Relaxed surfaces of Sr3Ag2 (R-3)

Miller indices refer to the conventional cell with roughly a = 10.0 Å, c = 18.6 Å. A slab's termination, or an adsorbate's site, needn't be the most stable one. Unless it was free, the lattice is the bulk crystal's, which may come from another functional.

A (10-11) slab with S added as an adsorbate (12 Ag, 1 S and 18 Sr atoms), relaxed in r2SCAN with the first 15 atoms held:
31
Lattice="8.4688 0 0 -2.558 8.0733 0 0 0 29.7277" pbc="T T F"
Ag 6.783 2.177 6.695
Sr 1.893 7.984 6.791
Sr 4.361 4.293 7.166
Sr -2.279 7.969 7.977
Sr 0.29 4.242 8.374
Ag 2.728 1.923 8.792
Ag 3.402 6.57 9.302
Sr 5.946 1.876 9.765
Ag 5.971 5.308 9.937
Ag 0.695 1.822 10.804
Sr 0.524 7.523 10.959
Sr 3.122 3.968 11.321
Sr 4.9 7.444 12.295
Sr -1.129 3.95 12.754
Ag 4.881 1.532 12.933
Ag 4.397 4.084 14.286
Sr 1.914 1.697 14.471
Sr 1.818 6.241 14.892
Sr 6.135 1.614 15.928
Sr 6.216 6.186 16.196
Ag 0.08 3.78 16.403
Ag 3.308 0.343 17.165
Sr 3.382 3.82 17.481
Ag 3.327 7.177 17.988
Ag 6.483 3.654 18.428
Sr 0.454 1.433 18.975
Sr 0.516 5.707 19.127
Sr 4.303 1.064 20.238
Ag 2.623 3.765 20.539
Sr 5.195 5.913 20.476
S -0.873 7.59 20.731

A (10-11) slab with S added as an adsorbate (12 Ag, 1 S and 18 Sr atoms), relaxed in r2SCAN with the first 15 atoms held:
31
Lattice="8.4688 0 0 -2.558 8.0733 0 0 0 29.7277" pbc="T T F"
Ag 6.783 2.177 6.695
Sr 1.893 7.984 6.791
Sr 4.361 4.293 7.166
Sr -2.279 7.969 7.977
Sr 0.29 4.242 8.374
Ag 2.728 1.923 8.792
Ag 3.402 6.57 9.302
Sr 5.946 1.876 9.765
Ag 5.971 5.308 9.937
Ag 0.695 1.822 10.804
Sr 0.524 7.523 10.959
Sr 3.122 3.968 11.321
Sr 4.9 7.444 12.295
Sr -1.129 3.95 12.754
Ag 4.881 1.532 12.933
Ag 4.392 4.088 14.297
Sr 1.929 1.671 14.477
Sr 1.796 6.261 14.904
Sr 6.182 1.656 15.899
Sr 6.198 6.209 16.227
Ag 0.126 3.812 16.408
Ag 3.288 0.345 17.314
Sr 3.361 3.729 17.476
Ag 3.207 7.061 17.784
Ag 6.555 3.795 18.372
Sr 0.518 1.426 19.098
Sr 0.535 5.747 19.181
Sr 5.127 1.379 20.195
Ag 2.585 3.548 20.545
Sr 4.821 5.886 20.479
S 7.521 0.448 21.285

A (10-11) slab (12 Ag and 18 Sr atoms), relaxed in r2SCAN with the first 15 atoms held:
30
Lattice="8.4688 0 0 -2.558 8.0733 0 0 0 29.7277" pbc="T T F"
Ag 6.783 2.177 6.695
Sr 1.893 7.984 6.791
Sr 4.361 4.293 7.166
Sr -2.279 7.969 7.977
Sr 0.29 4.242 8.374
Ag 2.728 1.923 8.792
Ag 3.402 6.57 9.302
Sr 5.946 1.876 9.765
Ag 5.971 5.308 9.937
Ag 0.695 1.822 10.804
Sr 0.524 7.523 10.959
Sr 3.122 3.968 11.321
Sr 4.9 7.444 12.295
Sr -1.129 3.95 12.754
Ag 4.881 1.532 12.933
Ag 4.372 4.078 14.292
Sr 1.911 1.65 14.465
Sr 1.788 6.247 14.929
Sr 6.124 1.642 15.905
Sr 6.17 6.164 16.267
Ag 0.077 3.79 16.42
Ag 3.252 0.291 17.282
Sr 3.291 3.727 17.453
Ag 3.275 7.105 17.912
Ag 6.515 3.68 18.433
Sr 0.479 1.36 18.855
Sr 0.491 5.712 19.251
Sr 4.872 1.306 20.049
Sr 4.781 5.687 20.426
Ag 2.452 3.423 20.522

A (10-11) slab with CO2H added as an adsorbate (12 Ag, 1 C, 1 H, 2 O and 18 Sr atoms), relaxed in r2SCAN with the first 15 atoms held:
34
Lattice="8.4688 0 0 -2.558 8.0733 0 0 0 29.7277" pbc="T T F"
Ag 6.783 2.177 6.695
Sr 1.893 7.984 6.791
Sr 4.361 4.293 7.166
Sr -2.279 7.969 7.977
Sr 0.29 4.242 8.374
Ag 2.728 1.923 8.792
Ag 3.402 6.57 9.302
Sr 5.946 1.876 9.765
Ag 5.971 5.308 9.937
Ag 0.695 1.822 10.804
Sr 0.524 7.523 10.959
Sr 3.122 3.968 11.321
Sr 4.9 7.444 12.295
Sr -1.129 3.95 12.754
Ag 4.881 1.532 12.933
Ag 4.386 4.09 14.288
Sr 1.918 1.69 14.474
Sr 1.811 6.275 14.907
Sr 6.135 1.646 15.928
Sr 6.201 6.186 16.199
Ag 0.088 3.803 16.405
Ag 3.257 0.361 17.265
Sr 3.358 3.8 17.478
Ag 3.349 7.179 17.942
Ag 6.517 3.705 18.45
Sr 0.448 1.417 18.953
Sr 0.564 5.778 19.138
Sr 4.593 1.238 20.16
Sr 5.077 5.904 20.434
Ag 2.55 3.703 20.548
C -0.529 7.573 20.825
O -1.798 7.802 20.833
O 2.701 0.295 21.769
H 2.054 0.897 22.187

A (10-11) slab with CO2H added as an adsorbate (12 Ag, 1 C, 1 H, 2 O and 18 Sr atoms), relaxed in r2SCAN with the first 15 atoms held:
34
Lattice="8.4688 0 0 -2.558 8.0733 0 0 0 29.7277" pbc="T T F"
Ag 6.783 2.177 6.695
Sr 1.893 7.984 6.791
Sr 4.361 4.293 7.166
Sr -2.279 7.969 7.977
Sr 0.29 4.242 8.374
Ag 2.728 1.923 8.792
Ag 3.402 6.57 9.302
Sr 5.946 1.876 9.765
Ag 5.971 5.308 9.937
Ag 0.695 1.822 10.804
Sr 0.524 7.523 10.959
Sr 3.122 3.968 11.321
Sr 4.9 7.444 12.295
Sr -1.129 3.95 12.754
Ag 4.881 1.532 12.933
Ag 4.393 4.095 14.28
Sr 1.926 1.68 14.47
Sr 1.799 6.265 14.912
Sr 6.149 1.614 15.915
Sr 6.201 6.185 16.193
Ag 0.097 3.791 16.399
Ag 3.284 0.325 17.264
Sr 3.354 3.804 17.455
Ag 3.344 7.131 17.947
Ag 6.513 3.643 18.39
Sr 0.55 1.426 18.97
Sr 0.481 5.737 19.156
Sr 4.67 1.244 20.129
Sr 5.064 5.795 20.437
Ag 2.559 3.714 20.528
C -0.8 7.855 20.799
O -1.126 6.615 20.918
O 2.88 0.061 21.634
H 0.497 7.336 22.171

A (10-11) slab with CO2H added as an adsorbate (12 Ag, 1 C, 1 H, 2 O and 18 Sr atoms), relaxed in r2SCAN with the first 15 atoms held:
34
Lattice="8.4688 0 0 -2.558 8.0733 0 0 0 29.7277" pbc="T T F"
Ag 6.783 2.177 6.695
Sr 1.893 7.984 6.791
Sr 4.361 4.293 7.166
Sr -2.279 7.969 7.977
Sr 0.29 4.242 8.374
Ag 2.728 1.923 8.792
Ag 3.402 6.57 9.302
Sr 5.946 1.876 9.765
Ag 5.971 5.308 9.937
Ag 0.695 1.822 10.804
Sr 0.524 7.523 10.959
Sr 3.122 3.968 11.321
Sr 4.9 7.444 12.295
Sr -1.129 3.95 12.754
Ag 4.881 1.532 12.933
Ag 4.382 4.081 14.289
Sr 1.906 1.704 14.471
Sr 1.806 6.261 14.908
Sr 6.162 1.657 15.926
Sr 6.195 6.164 16.192
Ag 0.101 3.812 16.473
Ag 3.303 0.367 17.169
Sr 3.328 3.818 17.493
Ag 3.344 7.162 17.913
Ag 6.527 3.679 18.463
Sr 0.519 1.366 18.944
Sr 0.483 5.871 19.234
Sr 4.623 1.211 20.101
Sr 5.016 5.871 20.439
O -1.367 7.29 20.371
Ag 2.497 3.614 20.532
C -0.399 7.895 21.01
O 1.731 0.057 22.293
H 2.422 0.549 22.752

A (10-11) slab with CO2H added as an adsorbate (12 Ag, 1 C, 1 H, 2 O and 18 Sr atoms), relaxed in r2SCAN with the first 15 atoms held:
34
Lattice="8.4688 0 0 -2.558 8.0733 0 0 0 29.7277" pbc="T T F"
Ag 6.783 2.177 6.695
Sr 1.893 7.984 6.791
Sr 4.361 4.293 7.166
Sr -2.279 7.969 7.977
Sr 0.29 4.242 8.374
Ag 2.728 1.923 8.792
Ag 3.402 6.57 9.302
Sr 5.946 1.876 9.765
Ag 5.971 5.308 9.937
Ag 0.695 1.822 10.804
Sr 0.524 7.523 10.959
Sr 3.122 3.968 11.321
Sr 4.9 7.444 12.295
Sr -1.129 3.95 12.754
Ag 4.881 1.532 12.933
Ag 4.389 4.105 14.284
Sr 1.921 1.694 14.47
Sr 1.813 6.27 14.924
Sr 6.127 1.651 15.895
Sr 6.219 6.194 16.226
Ag 0.104 3.82 16.399
Ag 3.29 0.324 17.255
Sr 3.347 3.798 17.471
Ag 3.371 7.139 17.931
Ag 6.541 3.691 18.393
Sr 0.471 1.467 18.78
Sr 0.514 5.801 19.319
Sr 4.807 1.23 20.11
Ag 2.517 3.519 20.511
Sr 5.037 5.716 20.451
O -1.266 6.675 21.194
O 0.719 7.664 21.221
C -0.413 7.445 21.722
H -0.677 7.948 22.666

A (10-11) slab with CO2H added as an adsorbate (12 Ag, 1 C, 1 H, 2 O and 18 Sr atoms), relaxed in r2SCAN with the first 15 atoms held:
34
Lattice="8.4688 0 0 -2.558 8.0733 0 0 0 29.7277" pbc="T T F"
Ag 6.783 2.177 6.695
Sr 1.893 7.984 6.791
Sr 4.361 4.293 7.166
Sr -2.279 7.969 7.977
Sr 0.29 4.242 8.374
Ag 2.728 1.923 8.792
Ag 3.402 6.57 9.302
Sr 5.946 1.876 9.765
Ag 5.971 5.308 9.937
Ag 0.695 1.822 10.804
Sr 0.524 7.523 10.959
Sr 3.122 3.968 11.321
Sr 4.9 7.444 12.295
Sr -1.129 3.95 12.754
Ag 4.881 1.532 12.933
Ag 4.388 4.086 14.298
Sr 1.925 1.662 14.473
Sr 1.79 6.249 14.899
Sr 6.161 1.647 15.898
Sr 6.191 6.207 16.261
Ag 0.109 3.799 16.417
Ag 3.257 0.325 17.302
Sr 3.334 3.727 17.469
Ag 3.223 7.076 17.814
Ag 6.54 3.757 18.401
Sr 0.462 1.402 18.978
Sr 0.53 5.73 19.225
Sr 5.093 1.33 20.049
Ag 2.568 3.435 20.522
Sr 4.793 5.839 20.467
O 7.402 0.635 20.961
C 7.82 0.289 22.132
O 5.312 7.193 22.527
H -0.32 1.103 22.8

A (10-11) slab with O added as an adsorbate (12 Ag, 1 O and 18 Sr atoms), relaxed in r2SCAN with the first 15 atoms held:
31
Lattice="8.4688 0 0 -2.558 8.0733 0 0 0 29.7277" pbc="T T F"
Ag 6.783 2.177 6.695
Sr 1.893 7.984 6.791
Sr 4.361 4.293 7.166
Sr -2.279 7.969 7.977
Sr 0.29 4.242 8.374
Ag 2.728 1.923 8.792
Ag 3.402 6.57 9.302
Sr 5.946 1.876 9.765
Ag 5.971 5.308 9.937
Ag 0.695 1.822 10.804
Sr 0.524 7.523 10.959
Sr 3.122 3.968 11.321
Sr 4.9 7.444 12.295
Sr -1.129 3.95 12.754
Ag 4.881 1.532 12.933
Ag 4.39 4.111 14.295
Sr 1.911 1.657 14.397
Sr 1.766 6.22 14.871
Sr 6.144 1.605 15.864
Ag 0.082 3.733 16.362
Sr 6.219 6.228 16.576
Ag 3.35 0.406 17.154
Sr 3.24 3.713 17.42
Ag 3.098 7.053 17.839
Ag 6.574 3.452 18.369
Sr 0.603 1.108 18.915
O -1.774 6.819 18.953
Sr 0.325 5.768 19.203
Sr 4.922 1.337 20.048
Sr 4.999 5.813 20.186
Ag 2.48 3.463 20.483

A (10-11) slab with O added as an adsorbate (12 Ag, 1 O and 18 Sr atoms), relaxed in r2SCAN with the first 15 atoms held:
31
Lattice="8.4688 0 0 -2.558 8.0733 0 0 0 29.7277" pbc="T T F"
Ag 6.783 2.177 6.695
Sr 1.893 7.984 6.791
Sr 4.361 4.293 7.166
Sr -2.279 7.969 7.977
Sr 0.29 4.242 8.374
Ag 2.728 1.923 8.792
Ag 3.402 6.57 9.302
Sr 5.946 1.876 9.765
Ag 5.971 5.308 9.937
Ag 0.695 1.822 10.804
Sr 0.524 7.523 10.959
Sr 3.122 3.968 11.321
Sr 4.9 7.444 12.295
Sr -1.129 3.95 12.754
Ag 4.881 1.532 12.933
Ag 4.391 4.077 14.303
Sr 1.929 1.678 14.484
Sr 1.79 6.244 14.894
Sr 6.193 1.666 15.906
Sr 6.211 6.212 16.222
Ag 0.133 3.809 16.443
Ag 3.268 0.338 17.307
Sr 3.371 3.712 17.514
Ag 3.168 7.024 17.691
Ag 6.562 3.835 18.394
Sr 0.502 1.423 19.247
Sr 0.559 5.75 19.219
Sr 5.284 1.341 20.162
O 7.314 0.352 20.412
Sr 4.845 6.166 20.402
Ag 2.683 3.619 20.601

A (10-11) slab with OH added as an adsorbate (12 Ag, 1 H, 1 O and 18 Sr atoms), relaxed in r2SCAN with the first 15 atoms held:
32
Lattice="8.4688 0 0 -2.558 8.0733 0 0 0 29.7277" pbc="T T F"
Ag 6.783 2.177 6.695
Sr 1.893 7.984 6.791
Sr 4.361 4.293 7.166
Sr -2.279 7.969 7.977
Sr 0.29 4.242 8.374
Ag 2.728 1.923 8.792
Ag 3.402 6.57 9.302
Sr 5.946 1.876 9.765
Ag 5.971 5.308 9.937
Ag 0.695 1.822 10.804
Sr 0.524 7.523 10.959
Sr 3.122 3.968 11.321
Sr 4.9 7.444 12.295
Sr -1.129 3.95 12.754
Ag 4.881 1.532 12.933
Ag 4.386 4.079 14.302
Sr 1.927 1.666 14.479
Sr 1.783 6.241 14.893
Sr 6.171 1.658 15.91
Sr 6.195 6.205 16.254
Ag 0.117 3.799 16.442
Ag 3.242 0.318 17.306
Sr 3.339 3.721 17.488
Ag 3.182 7.062 17.758
Ag 6.544 3.769 18.417
Sr 0.476 1.388 19.07
Sr 0.533 5.722 19.254
Sr 5.131 1.318 20.088
Sr 4.803 6.003 20.369
Ag 2.622 3.502 20.562
O 7.35 0.387 20.796
H 7.675 0.682 21.657

A (10-11) slab with OH added as an adsorbate (12 Ag, 1 H, 1 O and 18 Sr atoms), relaxed in r2SCAN with the first 15 atoms held:
32
Lattice="8.4688 0 0 -2.558 8.0733 0 0 0 29.7277" pbc="T T F"
Ag 6.783 2.177 6.695
Sr 1.893 7.984 6.791
Sr 4.361 4.293 7.166
Sr -2.279 7.969 7.977
Sr 0.29 4.242 8.374
Ag 2.728 1.923 8.792
Ag 3.402 6.57 9.302
Sr 5.946 1.876 9.765
Ag 5.971 5.308 9.937
Ag 0.695 1.822 10.804
Sr 0.524 7.523 10.959
Sr 3.122 3.968 11.321
Sr 4.9 7.444 12.295
Sr -1.129 3.95 12.754
Ag 4.881 1.532 12.933
Ag 4.374 4.076 14.293
Sr 1.924 1.676 14.486
Sr 1.787 6.263 14.923
Sr 6.174 1.653 15.92
Sr 6.171 6.143 16.192
Ag 0.111 3.809 16.44
Ag 3.33 0.355 17.261
Sr 3.285 3.796 17.496
Ag 3.277 7.143 17.928
Ag 6.568 3.683 18.408
Sr 0.593 1.235 18.991
Sr 0.392 5.843 19.34
Sr 4.95 1.419 20.046
Sr 4.929 5.828 20.41
O -1.497 7.196 20.371
Ag 2.48 3.52 20.557
H -1.184 7.569 21.207

A (10-11) slab with H added as an adsorbate (12 Ag, 1 H and 18 Sr atoms), relaxed in r2SCAN with the first 15 atoms held:
31
Lattice="8.4688 0 0 -2.558 8.0733 0 0 0 29.7277" pbc="T T F"
Ag 6.783 2.177 6.695
Sr 1.893 7.984 6.791
Sr 4.361 4.293 7.166
Sr -2.279 7.969 7.977
Sr 0.29 4.242 8.374
Ag 2.728 1.923 8.792
Ag 3.402 6.57 9.302
Sr 5.946 1.876 9.765
Ag 5.971 5.308 9.937
Ag 0.695 1.822 10.804
Sr 0.524 7.523 10.959
Sr 3.122 3.968 11.321
Sr 4.9 7.444 12.295
Sr -1.129 3.95 12.754
Ag 4.881 1.532 12.933
Ag 4.385 4.076 14.304
Sr 1.92 1.664 14.475
Sr 1.78 6.246 14.894
Sr 6.168 1.657 15.908
Sr 6.196 6.204 16.254
Ag 0.109 3.8 16.44
Ag 3.229 0.322 17.306
Sr 3.328 3.721 17.477
Ag 3.174 7.067 17.764
Ag 6.541 3.755 18.423
Sr 0.479 1.392 19.081
Sr 0.522 5.726 19.255
Sr 5.096 1.321 20.071
Sr 4.803 5.978 20.345
Ag 2.631 3.516 20.55
H 7.307 0.359 20.702

A (10-11) slab with H added as an adsorbate (12 Ag, 1 H and 18 Sr atoms), relaxed in r2SCAN with the first 15 atoms held:
31
Lattice="8.4688 0 0 -2.558 8.0733 0 0 0 29.7277" pbc="T T F"
Ag 6.783 2.177 6.695
Sr 1.893 7.984 6.791
Sr 4.361 4.293 7.166
Sr -2.279 7.969 7.977
Sr 0.29 4.242 8.374
Ag 2.728 1.923 8.792
Ag 3.402 6.57 9.302
Sr 5.946 1.876 9.765
Ag 5.971 5.308 9.937
Ag 0.695 1.822 10.804
Sr 0.524 7.523 10.959
Sr 3.122 3.968 11.321
Sr 4.9 7.444 12.295
Sr -1.129 3.95 12.754
Ag 4.881 1.532 12.933
Ag 4.386 4.095 14.295
Sr 1.917 1.644 14.431
Sr 1.777 6.233 14.907
Sr 6.155 1.624 15.876
Ag 0.093 3.749 16.406
Sr 6.193 6.179 16.414
Ag 3.328 0.359 17.222
Sr 3.273 3.704 17.431
Ag 3.2 7.101 17.869
Ag 6.551 3.538 18.408
Sr 0.545 1.232 18.867
H -1.789 6.8 18.911
Sr 0.438 5.726 19.192
Sr 4.915 1.32 20.081
Sr 4.89 5.748 20.265
Ag 2.465 3.45 20.485

A (10-11) slab with O2H added as an adsorbate (12 Ag, 1 H, 2 O and 18 Sr atoms), relaxed in r2SCAN with the first 15 atoms held:
33
Lattice="8.4688 0 0 -2.558 8.0733 0 0 0 29.7277" pbc="T T F"
Ag 6.783 2.177 6.695
Sr 1.893 7.984 6.791
Sr 4.361 4.293 7.166
Sr -2.279 7.969 7.977
Sr 0.29 4.242 8.374
Ag 2.728 1.923 8.792
Ag 3.402 6.57 9.302
Sr 5.946 1.876 9.765
Ag 5.971 5.308 9.937
Ag 0.695 1.822 10.804
Sr 0.524 7.523 10.959
Sr 3.122 3.968 11.321
Sr 4.9 7.444 12.295
Sr -1.129 3.95 12.754
Ag 4.881 1.532 12.933
Ag 4.378 4.09 14.291
Sr 1.926 1.655 14.46
Sr 1.814 6.293 14.93
Sr 6.133 1.652 15.902
Sr 6.169 6.182 16.235
Ag 0.126 3.819 16.331
Ag 3.357 0.379 17.313
Sr 3.326 3.756 17.46
Ag 3.372 7.188 18.019
Ag 6.612 3.734 18.334
Sr 0.482 1.327 18.757
Sr 0.542 5.818 19.155
Sr 4.97 1.515 20.35
Ag 2.228 3.433 20.461
Sr 4.873 5.468 20.628
H 7.254 3.179 21.262
O 5.38 3.428 21.71
O 6.646 2.678 21.847

A (10-11) slab with CO added as an adsorbate (12 Ag, 1 C, 1 O and 18 Sr atoms), relaxed in r2SCAN with the first 15 atoms held:
32
Lattice="8.4688 0 0 -2.558 8.0733 0 0 0 29.7277" pbc="T T F"
Ag 6.783 2.177 6.695
Sr 1.893 7.984 6.791
Sr 4.361 4.293 7.166
Sr -2.279 7.969 7.977
Sr 0.29 4.242 8.374
Ag 2.728 1.923 8.792
Ag 3.402 6.57 9.302
Sr 5.946 1.876 9.765
Ag 5.971 5.308 9.937
Ag 0.695 1.822 10.804
Sr 0.524 7.523 10.959
Sr 3.122 3.968 11.321
Sr 4.9 7.444 12.295
Sr -1.129 3.95 12.754
Ag 4.881 1.532 12.933
Ag 4.401 4.094 14.295
Sr 1.909 1.701 14.444
Sr 1.798 6.237 14.861
Sr 6.164 1.617 15.93
Sr 6.236 6.196 16.285
Ag 0.091 3.775 16.43
Ag 3.302 0.337 17.09
Sr 3.323 3.795 17.451
Ag 3.232 7.086 17.854
Ag 6.499 3.601 18.423
Sr 0.539 1.425 19.117
Sr 0.503 5.71 19.266
Sr 4.488 1.119 20.093
O -0.184 7.972 20.202
C -1.296 7.284 20.264
Sr 5.127 5.906 20.376
Ag 2.631 3.691 20.569

A (10-11) slab with CO added as an adsorbate (12 Ag, 1 C, 1 O and 18 Sr atoms), relaxed in r2SCAN with the first 15 atoms held:
32
Lattice="8.4688 0 0 -2.558 8.0733 0 0 0 29.7277" pbc="T T F"
Ag 6.783 2.177 6.695
Sr 1.893 7.984 6.791
Sr 4.361 4.293 7.166
Sr -2.279 7.969 7.977
Sr 0.29 4.242 8.374
Ag 2.728 1.923 8.792
Ag 3.402 6.57 9.302
Sr 5.946 1.876 9.765
Ag 5.971 5.308 9.937
Ag 0.695 1.822 10.804
Sr 0.524 7.523 10.959
Sr 3.122 3.968 11.321
Sr 4.9 7.444 12.295
Sr -1.129 3.95 12.754
Ag 4.881 1.532 12.933
Ag 4.394 4.11 14.272
Sr 1.941 1.651 14.458
Sr 1.781 6.289 14.948
Sr 6.159 1.612 15.883
Ag 0.129 3.796 16.238
Sr 6.174 6.224 16.233
Ag 3.339 0.319 17.375
Sr 3.331 3.766 17.418
Ag 3.303 7.134 18
Ag 6.605 3.694 18.2
Sr 0.517 1.445 18.891
Sr 0.396 5.63 19.367
Sr 5.164 1.539 20.197
C 7.052 3.869 20.34
Ag 2.485 3.429 20.503
Sr 4.925 5.598 20.55
O 6.186 3.53 21.221

A (10-11) slab with CO added as an adsorbate (12 Ag, 1 C, 1 O and 18 Sr atoms), relaxed in r2SCAN with the first 15 atoms held:
32
Lattice="8.4688 0 0 -2.558 8.0733 0 0 0 29.7277" pbc="T T F"
Ag 6.783 2.177 6.695
Sr 1.893 7.984 6.791
Sr 4.361 4.293 7.166
Sr -2.279 7.969 7.977
Sr 0.29 4.242 8.374
Ag 2.728 1.923 8.792
Ag 3.402 6.57 9.302
Sr 5.946 1.876 9.765
Ag 5.971 5.308 9.937
Ag 0.695 1.822 10.804
Sr 0.524 7.523 10.959
Sr 3.122 3.968 11.321
Sr 4.9 7.444 12.295
Sr -1.129 3.95 12.754
Ag 4.881 1.532 12.933
Ag 4.4 4.095 14.289
Sr 1.934 1.665 14.459
Sr 1.781 6.253 14.951
Sr 6.145 1.584 15.847
Ag 0.105 3.787 16.32
Sr 6.18 6.226 16.253
Ag 3.307 0.28 17.396
Sr 3.304 3.742 17.455
Ag 3.288 7.107 17.971
Ag 6.529 3.675 18.193
Sr 0.463 1.45 18.972
Sr 0.44 5.619 19.457
Sr 5.185 1.469 20.145
C 6.816 3.533 20.396
Sr 4.944 5.601 20.523
Ag 2.587 3.375 20.555
O -1.294 4.65 20.926

A (10-11) slab with CO added as an adsorbate (12 Ag, 1 C, 1 O and 18 Sr atoms), relaxed in r2SCAN with the first 15 atoms held:
32
Lattice="8.4688 0 0 -2.558 8.0733 0 0 0 29.7277" pbc="T T F"
Ag 6.783 2.177 6.695
Sr 1.893 7.984 6.791
Sr 4.361 4.293 7.166
Sr -2.279 7.969 7.977
Sr 0.29 4.242 8.374
Ag 2.728 1.923 8.792
Ag 3.402 6.57 9.302
Sr 5.946 1.876 9.765
Ag 5.971 5.308 9.937
Ag 0.695 1.822 10.804
Sr 0.524 7.523 10.959
Sr 3.122 3.968 11.321
Sr 4.9 7.444 12.295
Sr -1.129 3.95 12.754
Ag 4.881 1.532 12.933
Ag 4.404 4.103 14.312
Sr 1.937 1.682 14.404
Sr 1.722 6.24 14.848
Sr 6.229 1.59 15.875
Ag 0.089 3.812 16.335
Sr 6.1 6.355 16.506
Ag 3.399 0.338 17.136
Sr 3.325 3.682 17.431
Ag 3.2 6.893 17.737
Ag 6.611 3.618 18.328
Sr 0.763 1.429 18.898
O -2.226 7.03 18.925
C 4.939 7.627 18.975
Sr 0.281 5.881 19.125
Sr 5.525 1.022 19.851
Ag 2.507 3.585 20.514
Sr 5.006 5.55 20.468
